Relaxed structures: R3m InSe(0001) on R-3m CdCl2(0001)

1 cell of InSe(0001) on 1 of CdCl2(0001), with [11-20] along [1-210]; the film is strained by −4.5% and −4.5% in the plane and +3.0% along its normal. The learned potential PET-MAD placed the film on the substrate, for up to three pairs of terminations. DFT then relaxed up to 6 Å on each side of the interface, with the rest of the substrate held and the rest of the film rigid, and the same atoms of each slab alone.

The interface (4 Cd, 8 Cl, 6 In and 6 Se atoms), relaxed in r2SCAN+rVV10:
24
Lattice="3.8401 0 0 -1.9201 3.3256 0 0 0 60.48" pbc="T T F"
Cl 1.917 1.107 7.116
Cd 1.918 3.325 8.56
Cl -0.002 2.217 9.995
Cl 0 0 12.957
Cd 0 2.217 14.397
Cl 1.92 1.109 15.836
Cl 0 2.217 18.749
Cd 1.92 1.109 20.189
Cl 0 0 21.628
Cl 1.89 1.092 24.56
Cd 1.889 3.308 25.992
Cl -0.032 2.198 27.422
Se 1.862 3.281 30.503
In -0.059 2.173 31.868
In -0.063 2.17 34.642
Se 1.857 3.278 36.009
Se 1.853 1.06 39.178
In 1.853 3.278 40.547
In 1.857 3.277 43.323
Se 1.857 1.061 44.691
Se -0.067 2.169 47.86
In 1.853 1.06 49.228
In 1.855 1.064 52.002
Se -0.064 2.171 53.37

The slab of R-3m CdCl2(0001) alone (4 Cd and 8 Cl atoms), relaxed in r2SCAN+rVV10:
12
Lattice="3.8401 0 0 -1.9201 3.3256 0 0 0 33.6" pbc="T T F"
Cl 1.917 1.107 6.624
Cd 1.918 3.325 8.067
Cl -0.002 2.217 9.503
Cl 0 0 12.465
Cd 0 2.217 13.904
Cl 1.92 1.109 15.344
Cl 0 2.217 18.257
Cd 1.92 1.109 19.696
Cl 0 0 21.136
Cl 1.924 1.108 24.096
Cd 0.004 0.001 25.535
Cl 0.003 2.218 26.976

The strained slab of R3m InSe(0001) alone (6 In and 6 Se atoms), relaxed in r2SCAN+rVV10:
12
Lattice="3.8401 0 0 -1.9201 3.3256 0 0 0 36" pbc="T T F"
Se 1.857 3.277 6.567
In -0.064 2.168 7.935
In -0.067 2.164 10.707
Se 1.853 3.273 12.072
Se 1.848 1.056 15.241
In 1.848 3.273 16.61
In 1.852 3.273 19.386
Se 1.853 1.056 20.754
Se -0.072 2.164 23.923
In 1.848 1.056 25.291
In 1.85 1.06 28.065
Se -0.069 2.167 29.433
